Relaxed structures from a DFT study of these cases:
- a single Ir adatom on Ag(111)
- a 2-atom Ir cluster on Ag(111)
- a 3-atom Ir cluster on Ag(111)
- a 4-atom Ir cluster on Ag(111)
- a 5-atom Ir cluster on Ag(111)
- a 6-atom Ir cluster on Ag(111)

They can include metastable forms and reference structures, such as a clean host or a free molecule. Learned potentials proposed many of the starting structures, and made any amorphous part.

A slab (Ag64Ir3, net moment 2.6 μB), relaxed in r2SCAN+rVV10 with the first 32 atoms held:
67
Lattice="11.5315 0 0 5.7657 9.9866 0 0 0 25.6" pbc="T T F"
Ag 1.441 0.832 2
Ag 4.324 0.832 2
Ag 7.207 0.832 2
Ag 10.09 0.832 2
Ag 2.883 3.329 2
Ag 5.766 3.329 2
Ag 8.649 3.329 2
Ag 11.532 3.329 2
Ag 4.324 5.826 2
Ag 7.207 5.826 2
Ag 10.09 5.826 2
Ag 12.973 5.826 2
Ag 5.766 8.322 2
Ag 8.649 8.322 2
Ag 11.532 8.322 2
Ag 14.414 8.322 2
Ag 2.883 1.664 4.354
Ag 5.766 1.664 4.354
Ag 8.649 1.664 4.354
Ag 11.532 1.664 4.354
Ag 4.324 4.161 4.354
Ag 7.207 4.161 4.354
Ag 10.09 4.161 4.354
Ag 12.973 4.161 4.354
Ag 5.766 6.658 4.354
Ag 8.649 6.658 4.354
Ag 11.532 6.658 4.354
Ag 14.414 6.658 4.354
Ag 7.207 9.154 4.354
Ag 10.09 9.154 4.354
Ag 12.973 9.154 4.354
Ag 15.856 9.154 4.354
Ag 7.219 2.554 6.623
Ag 14.46 9.948 6.622
Ag 11.475 9.967 6.619
Ag 2.836 0.007 6.656
Ag 11.495 0 6.727
Ag 1.449 2.498 6.693
Ag 4.359 2.516 6.717
Ag 10.09 2.458 6.716
Ag 5.784 4.962 6.727
Ag 8.678 5.03 6.656
Ag 11.529 4.986 6.694
Ag 14.409 5 6.693
Ag 4.341 7.446 6.656
Ag 7.208 7.489 6.685
Ag 10.109 7.521 6.727
Ag 12.94 7.511 6.718
Ag 7.205 0.827 8.662
Ag 1.347 0.833 9.03
Ag 4.162 0.817 8.957
Ag 2.881 3.325 9.036
Ag 11.529 3.33 9.037
Ag 8.718 3.476 8.957
Ag 4.37 5.741 9.029
Ag 7.214 5.831 9.034
Ag 12.975 5.826 9.037
Ag 10.139 5.906 9.029
Ag 14.508 8.187 8.959
Ag 5.768 8.311 9.033
Ag 8.639 8.325 9.035
Ag 9.997 0.832 9.342
Ag 5.814 3.247 9.343
Ag 11.575 8.4 9.349
Ir 5.802 0.841 11.017
Ir 7.92 2.042 11.014
Ir 13.668 9.594 11.018

A slab (Ag64Ir3, net moment 2.7 μB), relaxed in r2SCAN+rVV10 with the first 32 atoms held:
67
Lattice="11.5315 0 0 5.7657 9.9866 0 0 0 25.6" pbc="T T F"
Ag 1.441 0.832 2
Ag 4.324 0.832 2
Ag 7.207 0.832 2
Ag 10.09 0.832 2
Ag 2.883 3.329 2
Ag 5.766 3.329 2
Ag 8.649 3.329 2
Ag 11.532 3.329 2
Ag 4.324 5.826 2
Ag 7.207 5.826 2
Ag 10.09 5.826 2
Ag 12.973 5.826 2
Ag 5.766 8.322 2
Ag 8.649 8.322 2
Ag 11.532 8.322 2
Ag 14.414 8.322 2
Ag 2.883 1.664 4.354
Ag 5.766 1.664 4.354
Ag 8.649 1.664 4.354
Ag 11.532 1.664 4.354
Ag 4.324 4.161 4.354
Ag 7.207 4.161 4.354
Ag 10.09 4.161 4.354
Ag 12.973 4.161 4.354
Ag 5.766 6.658 4.354
Ag 8.649 6.658 4.354
Ag 11.532 6.658 4.354
Ag 14.414 6.658 4.354
Ag 7.207 9.154 4.354
Ag 10.09 9.154 4.354
Ag 12.973 9.154 4.354
Ag 15.856 9.154 4.354
Ag 11.533 0.021 6.648
Ag 8.669 4.982 6.647
Ag 14.397 4.982 6.648
Ag 5.767 -0.001 6.688
Ag 1.448 2.493 6.676
Ag 4.336 2.5 6.698
Ag 7.198 2.501 6.699
Ag 10.086 2.493 6.676
Ag 5.766 4.99 6.673
Ag 11.533 5 6.676
Ag 7.211 7.492 6.673
Ag 10.082 7.496 6.699
Ag 12.983 7.496 6.7
Ag 15.854 7.491 6.674
Ag 8.651 9.975 6.699
Ag 14.414 9.975 6.699
Ag 4.2 5.752 8.917
Ag 7.335 5.753 8.912
Ag 5.768 8.467 8.916
Ag 4.332 0.828 9.028
Ag 7.203 0.828 9.029
Ag 1.462 0.86 9.035
Ag 10.074 0.86 9.035
Ag 2.869 3.298 9.035
Ag 8.665 3.299 9.036
Ag 11.533 3.329 9.006
Ag 10.125 5.827 9.036
Ag 12.941 5.827 9.035
Ag 11.534 8.328 9.029
Ag 5.768 3.31 9.115
Ag 8.666 8.331 9.115
Ag 14.402 8.33 9.119
Ir 5.771 5.254 11.084
Ir 4.558 7.356 11.085
Ir 6.984 7.356 11.084

A slab (Ag64Ir3, net moment 2.5 μB), relaxed in RPBE with the first 32 atoms held:
67
Lattice="11.9102 0 0 5.9551 10.3145 0 0 0 26.4407" pbc="T T F"
Ag 1.488 0.859 2.066
Ag 4.466 0.859 2.066
Ag 7.444 0.859 2.066
Ag 10.421 0.859 2.066
Ag 2.978 3.438 2.066
Ag 5.955 3.438 2.066
Ag 8.933 3.438 2.066
Ag 11.911 3.438 2.066
Ag 4.466 6.017 2.066
Ag 7.444 6.017 2.066
Ag 10.421 6.017 2.066
Ag 13.399 6.017 2.066
Ag 5.955 8.595 2.066
Ag 8.933 8.595 2.066
Ag 11.911 8.595 2.066
Ag 14.887 8.595 2.066
Ag 2.978 1.719 4.497
Ag 5.955 1.719 4.497
Ag 8.933 1.719 4.497
Ag 11.911 1.719 4.497
Ag 4.466 4.298 4.497
Ag 7.444 4.298 4.497
Ag 10.421 4.298 4.497
Ag 13.399 4.298 4.497
Ag 5.955 6.877 4.497
Ag 8.933 6.877 4.497
Ag 11.911 6.877 4.497
Ag 14.887 6.877 4.497
Ag 7.444 9.455 4.497
Ag 10.421 9.455 4.497
Ag 13.399 9.455 4.497
Ag 16.377 9.455 4.497
Ag 2.965 0.057 6.829
Ag 7.4 7.696 6.829
Ag 10.478 7.718 6.829
Ag 5.918 0.014 6.933
Ag 8.927 0.001 6.901
Ag 4.447 2.543 6.935
Ag 7.448 2.583 6.901
Ag 10.424 2.573 6.901
Ag 13.368 2.61 6.873
Ag 5.943 5.115 6.873
Ag 2.978 5.157 6.893
Ag 8.964 5.182 6.933
Ag 11.889 5.192 6.935
Ag 4.507 7.736 6.935
Ag 13.442 7.747 6.873
Ag 5.961 10.275 6.933
Ag 8.933 8.595 8.932
Ag 7.444 0.855 9.315
Ag 10.425 0.862 9.316
Ag 1.42 1.01 9.263
Ag 5.906 3.349 9.307
Ag 2.971 3.444 9.313
Ag 8.929 3.44 9.315
Ag 11.857 3.525 9.307
Ag 7.347 5.881 9.263
Ag 4.464 6.007 9.313
Ag 13.408 6.019 9.313
Ag 12.076 8.579 9.263
Ag 14.99 8.598 9.307
Ag 4.411 0.763 9.697
Ag 10.366 6.113 9.697
Ag 6.066 8.596 9.696
Ir 8.228 7.357 11.335
Ir 10.358 8.604 11.335
Ir 8.213 9.826 11.335

A slab (Ag64Ir3, net moment 2.4 μB), relaxed in PBEsol with the first 32 atoms held:
67
Lattice="11.467 0 0 5.7335 9.9307 0 0 0 25.4569" pbc="T T F"
Ag 1.433 0.827 1.989
Ag 4.3 0.827 1.989
Ag 7.167 0.827 1.989
Ag 10.034 0.827 1.989
Ag 2.867 3.31 1.989
Ag 5.734 3.31 1.989
Ag 8.601 3.31 1.989
Ag 11.467 3.31 1.989
Ag 4.3 5.793 1.989
Ag 7.167 5.793 1.989
Ag 10.034 5.793 1.989
Ag 12.901 5.793 1.989
Ag 5.734 8.275 1.989
Ag 8.601 8.275 1.989
Ag 11.467 8.275 1.989
Ag 14.333 8.275 1.989
Ag 2.867 1.655 4.33
Ag 5.734 1.655 4.33
Ag 8.601 1.655 4.33
Ag 11.467 1.655 4.33
Ag 4.3 4.138 4.33
Ag 7.167 4.138 4.33
Ag 10.034 4.138 4.33
Ag 12.901 4.138 4.33
Ag 5.734 6.621 4.33
Ag 8.601 6.621 4.33
Ag 11.467 6.621 4.33
Ag 14.333 6.621 4.33
Ag 7.167 9.103 4.33
Ag 10.034 9.103 4.33
Ag 12.9 9.103 4.33
Ag 15.767 9.103 4.33
Ag 2.855 0.056 6.585
Ag 12.87 2.52 6.616
Ag 5.715 4.92 6.615
Ag 2.866 4.965 6.643
Ag 7.124 7.409 6.585
Ag 10.088 7.429 6.585
Ag 12.947 7.454 6.616
Ag 5.699 0.019 6.676
Ag 8.592 0.001 6.653
Ag 4.281 2.451 6.686
Ag 7.171 2.488 6.653
Ag 10.036 2.475 6.653
Ag 8.634 4.985 6.676
Ag 11.448 4.996 6.685
Ag 4.336 7.447 6.686
Ag 5.734 9.891 6.676
Ag 8.599 8.276 8.622
Ag 1.364 0.974 8.899
Ag 7.073 5.659 8.899
Ag 11.629 8.261 8.899
Ag 7.168 0.825 8.976
Ag 10.034 0.83 8.976
Ag 5.687 3.227 8.97
Ag 2.858 3.317 8.972
Ag 8.597 3.31 8.976
Ag 11.417 3.391 8.97
Ag 4.296 5.782 8.972
Ag 12.91 5.795 8.972
Ag 14.428 8.277 8.97
Ag 4.25 0.743 9.282
Ag 9.985 5.877 9.281
Ag 5.83 8.274 9.282
Ir 7.908 7.051 10.941
Ir 10.006 8.288 10.941
Ir 7.885 9.486 10.942

A slab (Ag64Ir4, net moment 4.1 μB), relaxed in r2SCAN+rVV10 with the first 32 atoms held:
68
Lattice="11.5315 0 0 5.7657 9.9866 0 0 0 25.6" pbc="T T F"
Ag 1.441 0.832 2
Ag 4.324 0.832 2
Ag 7.207 0.832 2
Ag 10.09 0.832 2
Ag 2.883 3.329 2
Ag 5.766 3.329 2
Ag 8.649 3.329 2
Ag 11.532 3.329 2
Ag 4.324 5.826 2
Ag 7.207 5.826 2
Ag 10.09 5.826 2
Ag 12.973 5.826 2
Ag 5.766 8.322 2
Ag 8.649 8.322 2
Ag 11.532 8.322 2
Ag 14.414 8.322 2
Ag 2.883 1.664 4.354
Ag 5.766 1.664 4.354
Ag 8.649 1.664 4.354
Ag 11.532 1.664 4.354
Ag 4.324 4.161 4.354
Ag 7.207 4.161 4.354
Ag 10.09 4.161 4.354
Ag 12.973 4.161 4.354
Ag 5.766 6.658 4.354
Ag 8.649 6.658 4.354
Ag 11.532 6.658 4.354
Ag 14.414 6.658 4.354
Ag 7.207 9.154 4.354
Ag 10.09 9.154 4.354
Ag 12.973 9.154 4.354
Ag 15.856 9.154 4.354
Ag 4.359 2.467 6.636
Ag 12.946 2.511 6.603
Ag 14.409 5.047 6.626
Ag 8.689 9.969 6.635
Ag 17.246 9.963 6.626
Ag 8.662 0.007 6.716
Ag 7.197 2.501 6.713
Ag 10.082 2.489 6.705
Ag 5.756 4.967 6.728
Ag 8.644 4.994 6.692
Ag 11.533 5.001 6.705
Ag 4.341 7.479 6.703
Ag 7.223 7.509 6.728
Ag 10.08 7.494 6.713
Ag 12.972 7.472 6.715
Ag 11.557 9.97 6.681
Ag 1.413 0.768 8.737
Ag 2.923 3.384 8.738
Ag 4.407 0.781 9.013
Ag 7.245 0.82 9.038
Ag 8.613 3.336 9.032
Ag 11.456 3.369 9.026
Ag 7.197 5.829 9.034
Ag 10.064 5.848 9.033
Ag 11.558 8.291 9.039
Ag 14.424 8.314 9.034
Ag 4.323 5.831 9.079
Ag 5.758 8.318 9.079
Ag 10.11 0.847 9.201
Ag 5.745 3.299 9.202
Ag 12.967 5.796 9.201
Ag 8.662 8.35 9.199
Ir 2.601 0.451 11.137
Ir 12.067 1.642 11.139
Ir 3.787 2.505 11.141
Ir 13.258 3.701 11.135

A slab (Ag64Ir4, net moment 3 μB), relaxed in r2SCAN+rVV10 with the first 32 atoms held:
68
Lattice="11.5315 0 0 5.7657 9.9866 0 0 0 25.6" pbc="T T F"
Ag 1.441 0.832 2
Ag 4.324 0.832 2
Ag 7.207 0.832 2
Ag 10.09 0.832 2
Ag 2.883 3.329 2
Ag 5.766 3.329 2
Ag 8.649 3.329 2
Ag 11.532 3.329 2
Ag 4.324 5.826 2
Ag 7.207 5.826 2
Ag 10.09 5.826 2
Ag 12.973 5.826 2
Ag 5.766 8.322 2
Ag 8.649 8.322 2
Ag 11.532 8.322 2
Ag 14.414 8.322 2
Ag 2.883 1.664 4.354
Ag 5.766 1.664 4.354
Ag 8.649 1.664 4.354
Ag 11.532 1.664 4.354
Ag 4.324 4.161 4.354
Ag 7.207 4.161 4.354
Ag 10.09 4.161 4.354
Ag 12.973 4.161 4.354
Ag 5.766 6.658 4.354
Ag 8.649 6.658 4.354
Ag 11.532 6.658 4.354
Ag 14.414 6.658 4.354
Ag 7.207 9.154 4.354
Ag 10.09 9.154 4.354
Ag 12.973 9.154 4.354
Ag 15.856 9.154 4.354
Ag 5.754 0.058 6.621
Ag 2.917 4.955 6.633
Ag 13.002 7.487 6.615
Ag 0.001 0.001 6.696
Ag 2.885 0.002 6.696
Ag 4.31 2.483 6.728
Ag 7.222 2.506 6.69
Ag 10.088 2.489 6.681
Ag 12.965 2.502 6.699
Ag 5.775 4.991 6.684
Ag 8.669 5.008 6.723
Ag 11.508 4.999 6.694
Ag 7.192 7.49 6.672
Ag 10.078 7.474 6.681
Ag 15.841 7.489 6.711
Ag 14.405 9.968 6.715
Ag 13.112 5.801 8.84
Ag 11.619 8.442 8.778
Ag 10.08 0.823 9.03
Ag 5.75 3.309 9.028
Ag 8.651 3.336 9.049
Ag 11.506 3.289 9.039
Ag 4.363 5.807 9.046
Ag 7.191 5.82 9.037
Ag 5.737 8.322 9.029
Ag 8.562 8.325 9.003
Ag 1.424 0.828 9.051
Ag 7.222 0.874 9.053
Ag 2.859 3.303 9.102
Ag 4.299 0.777 9.151
Ag 10.041 5.847 9.202
Ag 14.426 8.318 9.19
Ir 12.551 7.292 11.048
Ir 11.88 4.962 11.107
Ir 10.239 8.056 11.051
Ir 10.807 6.408 12.658

A slab (Ag64Ir4, net moment 0.1 μB), relaxed in r2SCAN+rVV10 with the first 32 atoms held:
68
Lattice="11.5315 0 0 5.7657 9.9866 0 0 0 25.6" pbc="T T F"
Ag 1.441 0.832 2
Ag 4.324 0.832 2
Ag 7.207 0.832 2
Ag 10.09 0.832 2
Ag 2.883 3.329 2
Ag 5.766 3.329 2
Ag 8.649 3.329 2
Ag 11.532 3.329 2
Ag 4.324 5.826 2
Ag 7.207 5.826 2
Ag 10.09 5.826 2
Ag 12.973 5.826 2
Ag 5.766 8.322 2
Ag 8.649 8.322 2
Ag 11.532 8.322 2
Ag 14.414 8.322 2
Ag 2.883 1.664 4.354
Ag 5.766 1.664 4.354
Ag 8.649 1.664 4.354
Ag 11.532 1.664 4.354
Ag 4.324 4.161 4.354
Ag 7.207 4.161 4.354
Ag 10.09 4.161 4.354
Ag 12.973 4.161 4.354
Ag 5.766 6.658 4.354
Ag 8.649 6.658 4.354
Ag 11.532 6.658 4.354
Ag 14.414 6.658 4.354
Ag 7.207 9.154 4.354
Ag 10.09 9.154 4.354
Ag 12.973 9.154 4.354
Ag 15.856 9.154 4.354
Ag 1.49 2.499 6.647
Ag 7.159 2.459 6.627
Ag 10.145 2.474 6.627
Ag 8.638 5.051 6.628
Ag 7.178 7.53 6.647
Ag 11.507 9.94 6.647
Ag 8.674 0.015 6.712
Ag 11.516 0.025 6.723
Ag 4.352 2.494 6.723
Ag 5.763 4.961 6.711
Ag 11.503 5.009 6.711
Ag 14.409 4.994 6.698
Ag 4.322 7.486 6.698
Ag 10.073 7.464 6.724
Ag 12.974 7.491 6.698
Ag 8.647 9.985 6.691
Ag 8.648 3.326 8.677
Ag 7.102 0.668 8.953
Ag 1.452 0.838 9.042
Ag 4.32 0.816 9.041
Ag 2.995 3.328 9.041
Ag 11.722 3.322 8.953
Ag 4.323 5.827 9.05
Ag 12.973 5.822 9.05
Ag 7.114 5.992 8.954
Ag 11.472 8.221 9.041
Ag 8.634 8.328 9.042
Ag 5.706 8.419 9.041
Ag 14.408 8.321 9.05
Ag 10.038 0.928 9.297
Ag 5.874 3.321 9.297
Ag 10.027 5.731 9.298
Ir 7.971 2.05 11.023
Ir 10.09 3.377 11.022
Ir 7.882 4.549 11.022
Ir 8.648 3.325 12.974

A slab (Ag64Ir4, net moment 3.8 μB), relaxed in RPBE with the first 32 atoms held:
68
Lattice="11.9102 0 0 5.9551 10.3145 0 0 0 26.4407" pbc="T T F"
Ag 1.488 0.859 2.066
Ag 4.466 0.859 2.066
Ag 7.444 0.859 2.066
Ag 10.421 0.859 2.066
Ag 2.978 3.438 2.066
Ag 5.955 3.438 2.066
Ag 8.933 3.438 2.066
Ag 11.911 3.438 2.066
Ag 4.466 6.017 2.066
Ag 7.444 6.017 2.066
Ag 10.421 6.017 2.066
Ag 13.399 6.017 2.066
Ag 5.955 8.595 2.066
Ag 8.933 8.595 2.066
Ag 11.911 8.595 2.066
Ag 14.887 8.595 2.066
Ag 2.978 1.719 4.497
Ag 5.955 1.719 4.497
Ag 8.933 1.719 4.497
Ag 11.911 1.719 4.497
Ag 4.466 4.298 4.497
Ag 7.444 4.298 4.497
Ag 10.421 4.298 4.497
Ag 13.399 4.298 4.497
Ag 5.955 6.877 4.497
Ag 8.933 6.877 4.497
Ag 11.911 6.877 4.497
Ag 14.887 6.877 4.497
Ag 7.444 9.455 4.497
Ag 10.421 9.455 4.497
Ag 13.399 9.455 4.497
Ag 16.377 9.455 4.497
Ag 13.378 2.591 6.821
Ag 14.882 5.21 6.834
Ag 17.816 10.293 6.834
Ag 8.95 0.011 6.93
Ag 4.498 2.55 6.85
Ag 7.432 2.584 6.925
Ag 10.42 2.573 6.925
Ag 5.945 5.129 6.944
Ag 8.929 5.159 6.901
Ag 11.914 5.162 6.925
Ag 4.482 7.727 6.91
Ag 10.411 7.743 6.926
Ag 13.398 7.715 6.93
Ag 7.463 7.758 6.944
Ag 8.973 10.301 6.85
Ag 11.932 10.302 6.903
Ag 1.45 0.775 9.02
Ag 3.032 3.514 9.02
Ag 4.549 0.811 9.32
Ag 7.491 0.849 9.321
Ag 8.893 3.448 9.314
Ag 11.84 3.478 9.333
Ag 7.436 6.021 9.321
Ag 10.393 6.046 9.314
Ag 11.942 8.56 9.321
Ag 14.896 8.59 9.321
Ag 4.47 6.035 9.361
Ag 5.941 8.583 9.362
Ag 10.454 0.886 9.535
Ag 5.925 3.401 9.53
Ag 13.393 5.974 9.536
Ag 8.949 8.639 9.53
Ir 2.679 0.504 11.466
Ir 12.503 1.704 11.466
Ir 3.88 2.584 11.467
Ir 13.707 3.79 11.465

A slab (Ag64Ir4, net moment 3.2 μB), relaxed in PBEsol with the first 32 atoms held:
68
Lattice="11.467 0 0 5.7335 9.9307 0 0 0 25.4569" pbc="T T F"
Ag 1.433 0.827 1.989
Ag 4.3 0.827 1.989
Ag 7.167 0.827 1.989
Ag 10.034 0.827 1.989
Ag 2.867 3.31 1.989
Ag 5.734 3.31 1.989
Ag 8.601 3.31 1.989
Ag 11.467 3.31 1.989
Ag 4.3 5.793 1.989
Ag 7.167 5.793 1.989
Ag 10.034 5.793 1.989
Ag 12.901 5.793 1.989
Ag 5.734 8.275 1.989
Ag 8.601 8.275 1.989
Ag 11.467 8.275 1.989
Ag 14.333 8.275 1.989
Ag 2.867 1.655 4.33
Ag 5.734 1.655 4.33
Ag 8.601 1.655 4.33
Ag 11.467 1.655 4.33
Ag 4.3 4.138 4.33
Ag 7.167 4.138 4.33
Ag 10.034 4.138 4.33
Ag 12.901 4.138 4.33
Ag 5.734 6.621 4.33
Ag 8.601 6.621 4.33
Ag 11.467 6.621 4.33
Ag 14.333 6.621 4.33
Ag 7.167 9.103 4.33
Ag 10.034 9.103 4.33
Ag 12.9 9.103 4.33
Ag 15.767 9.103 4.33
Ag 4.336 2.454 6.598
Ag 12.875 2.497 6.562
Ag 14.33 5.021 6.589
Ag 8.642 9.913 6.597
Ag 11.495 9.914 6.646
Ag 17.15 9.906 6.589
Ag 8.613 0.006 6.678
Ag 7.159 2.486 6.675
Ag 10.026 2.475 6.668
Ag 5.725 4.941 6.691
Ag 8.597 4.966 6.656
Ag 11.47 4.975 6.668
Ag 4.318 7.437 6.667
Ag 12.901 7.433 6.678
Ag 7.183 7.466 6.691
Ag 10.026 7.451 6.675
Ag 1.408 0.763 8.684
Ag 2.909 3.365 8.685
Ag 4.379 0.78 8.96
Ag 7.205 0.817 8.985
Ag 8.57 3.316 8.98
Ag 11.401 3.347 8.971
Ag 4.301 5.799 9.027
Ag 7.159 5.796 8.98
Ag 10.013 5.814 8.981
Ag 11.494 8.246 8.985
Ag 5.728 8.271 9.027
Ag 14.345 8.268 8.981
Ag 10.051 0.84 9.143
Ag 5.72 3.282 9.143
Ag 12.897 5.769 9.144
Ag 8.617 8.298 9.143
Ir 11.999 1.625 11.047
Ir 13.189 3.689 11.05
Ir 2.585 0.442 11.053
Ir 3.771 2.5 11.051

A slab (Ag64Ir4, net moment 2.8 μB), relaxed in RPBE with the first 32 atoms held:
68
Lattice="11.9102 0 0 5.9551 10.3145 0 0 0 26.4407" pbc="T T F"
Ag 1.488 0.859 2.066
Ag 4.466 0.859 2.066
Ag 7.444 0.859 2.066
Ag 10.421 0.859 2.066
Ag 2.978 3.438 2.066
Ag 5.955 3.438 2.066
Ag 8.933 3.438 2.066
Ag 11.911 3.438 2.066
Ag 4.466 6.017 2.066
Ag 7.444 6.017 2.066
Ag 10.421 6.017 2.066
Ag 13.399 6.017 2.066
Ag 5.955 8.595 2.066
Ag 8.933 8.595 2.066
Ag 11.911 8.595 2.066
Ag 14.887 8.595 2.066
Ag 2.978 1.719 4.497
Ag 5.955 1.719 4.497
Ag 8.933 1.719 4.497
Ag 11.911 1.719 4.497
Ag 4.466 4.298 4.497
Ag 7.444 4.298 4.497
Ag 10.421 4.298 4.497
Ag 13.399 4.298 4.497
Ag 5.955 6.877 4.497
Ag 8.933 6.877 4.497
Ag 11.911 6.877 4.497
Ag 14.887 6.877 4.497
Ag 7.444 9.455 4.497
Ag 10.421 9.455 4.497
Ag 13.399 9.455 4.497
Ag 16.377 9.455 4.497
Ag 5.943 0.057 6.828
Ag 3.007 5.119 6.846
Ag 13.425 7.728 6.833
Ag 0 0.001 6.901
Ag 4.449 2.561 6.938
Ag 7.462 2.59 6.894
Ag 10.428 2.576 6.898
Ag 13.385 2.587 6.915
Ag 5.965 5.155 6.887
Ag 8.964 5.178 6.937
Ag 11.891 5.166 6.911
Ag 7.435 7.741 6.886
Ag 10.413 7.72 6.894
Ag 16.359 7.737 6.919
Ag 8.937 10.313 6.912
Ag 14.879 10.292 6.926
Ag 13.552 5.979 9.141
Ag 11.998 8.735 9.06
Ag 1.468 0.854 9.325
Ag 7.464 0.91 9.327
Ag 10.414 0.85 9.306
Ag 5.94 3.417 9.305
Ag 8.937 3.446 9.324
Ag 4.514 5.998 9.316
Ag 7.425 6.011 9.307
Ag 5.924 8.598 9.302
Ag 8.852 8.596 9.314
Ag 2.954 3.405 9.383
Ag 11.889 3.415 9.367
Ag 4.436 0.792 9.458
Ag 10.363 6.043 9.549
Ag 14.887 8.583 9.519
Ir 12.939 7.53 11.349
Ir 10.599 8.308 11.393
Ir 12.253 5.175 11.468
Ir 11.227 6.678 13.044

A slab (Ag64Ir4, net moment 2.3 μB), relaxed in PBEsol with the first 32 atoms held:
68
Lattice="11.467 0 0 5.7335 9.9307 0 0 0 25.4569" pbc="T T F"
Ag 1.433 0.827 1.989
Ag 4.3 0.827 1.989
Ag 7.167 0.827 1.989
Ag 10.034 0.827 1.989
Ag 2.867 3.31 1.989
Ag 5.734 3.31 1.989
Ag 8.601 3.31 1.989
Ag 11.467 3.31 1.989
Ag 4.3 5.793 1.989
Ag 7.167 5.793 1.989
Ag 10.034 5.793 1.989
Ag 12.901 5.793 1.989
Ag 5.734 8.275 1.989
Ag 8.601 8.275 1.989
Ag 11.467 8.275 1.989
Ag 14.333 8.275 1.989
Ag 2.867 1.655 4.33
Ag 5.734 1.655 4.33
Ag 8.601 1.655 4.33
Ag 11.467 1.655 4.33
Ag 4.3 4.138 4.33
Ag 7.167 4.138 4.33
Ag 10.034 4.138 4.33
Ag 12.901 4.138 4.33
Ag 5.734 6.621 4.33
Ag 8.601 6.621 4.33
Ag 11.467 6.621 4.33
Ag 14.333 6.621 4.33
Ag 7.167 9.103 4.33
Ag 10.034 9.103 4.33
Ag 12.9 9.103 4.33
Ag 15.767 9.103 4.33
Ag 5.722 0.068 6.574
Ag 10.037 2.479 6.647
Ag 2.899 4.924 6.599
Ag 5.741 4.956 6.641
Ag 7.147 7.447 6.626
Ag 10.017 7.433 6.629
Ag 12.941 7.432 6.569
Ag 0.002 0.003 6.654
Ag 2.874 0.009 6.662
Ag 4.285 2.464 6.693
Ag 7.188 2.493 6.655
Ag 12.889 2.492 6.665
Ag 8.624 4.981 6.682
Ag 11.444 4.975 6.662
Ag 15.758 7.445 6.665
Ag 14.325 9.914 6.676
Ag 11.568 8.386 8.68
Ag 13.039 5.754 8.813
Ag 8.495 8.274 8.931
Ag 1.417 0.828 8.992
Ag 10.029 0.828 8.97
Ag 7.183 0.865 9.001
Ag 2.855 3.272 9.035
Ag 5.721 3.282 8.968
Ag 8.609 3.327 8.991
Ag 11.446 3.292 9.011
Ag 4.339 5.771 8.979
Ag 7.142 5.782 8.964
Ag 5.702 8.279 8.965
Ag 4.279 0.741 9.148
Ag 14.36 8.274 9.119
Ag 9.975 5.858 9.162
Ir 12.49 7.315 10.942
Ir 10.198 8.157 10.937
Ir 11.738 5.008 11.057
Ir 10.747 6.537 12.575

A slab (Ag64Ir5, net moment 4.7 μB), relaxed in r2SCAN+rVV10 with the first 32 atoms held:
69
Lattice="11.5315 0 0 5.7657 9.9866 0 0 0 25.6" pbc="T T F"
Ag 1.441 0.832 2
Ag 4.324 0.832 2
Ag 7.207 0.832 2
Ag 10.09 0.832 2
Ag 2.883 3.329 2
Ag 5.766 3.329 2
Ag 8.649 3.329 2
Ag 11.532 3.329 2
Ag 4.324 5.826 2
Ag 7.207 5.826 2
Ag 10.09 5.826 2
Ag 12.973 5.826 2
Ag 5.766 8.322 2
Ag 8.649 8.322 2
Ag 11.532 8.322 2
Ag 14.414 8.322 2
Ag 2.883 1.664 4.354
Ag 5.766 1.664 4.354
Ag 8.649 1.664 4.354
Ag 11.532 1.664 4.354
Ag 4.324 4.161 4.354
Ag 7.207 4.161 4.354
Ag 10.09 4.161 4.354
Ag 12.973 4.161 4.354
Ag 5.766 6.658 4.354
Ag 8.649 6.658 4.354
Ag 11.532 6.658 4.354
Ag 14.414 6.658 4.354
Ag 7.207 9.154 4.354
Ag 10.09 9.154 4.354
Ag 12.973 9.154 4.354
Ag 15.856 9.154 4.354
Ag 4.367 2.494 6.638
Ag 12.944 2.466 6.632
Ag 2.904 5.02 6.6
Ag 12.962 7.545 6.632
Ag 2.883 0.008 6.732
Ag 5.74 0.024 6.674
Ag 7.209 2.508 6.71
Ag 10.071 2.461 6.677
Ag 5.787 4.993 6.69
Ag 8.678 4.994 6.729
Ag 11.5 4.957 6.656
Ag 7.202 7.49 6.701
Ag 10.09 7.452 6.716
Ag 15.831 7.499 6.731
Ag 5.775 9.977 6.713
Ag 14.401 9.954 6.733
Ag 2.877 3.32 8.747
Ag 12.95 5.876 8.754
Ag 7.207 0.837 9.046
Ag 10.052 0.759 9.044
Ag 11.466 3.214 9.001
Ag 8.657 3.323 9.045
Ag 4.449 5.817 9.02
Ag 7.284 5.822 9.039
Ag 5.766 8.311 9.049
Ag 8.649 8.318 9.048
Ag 11.475 8.445 8.97
Ag 4.3 0.888 9.11
Ag 1.419 0.8 9.162
Ag 5.804 3.325 9.156
Ag 10.166 5.823 9.32
Ag 14.376 8.259 9.332
Ir 12.168 4.719 11.126
Ir 14.324 5.973 11.136
Ir 1.868 2.676 11.165
Ir 3.954 3.885 11.158
Ir 12.181 7.173 11.176
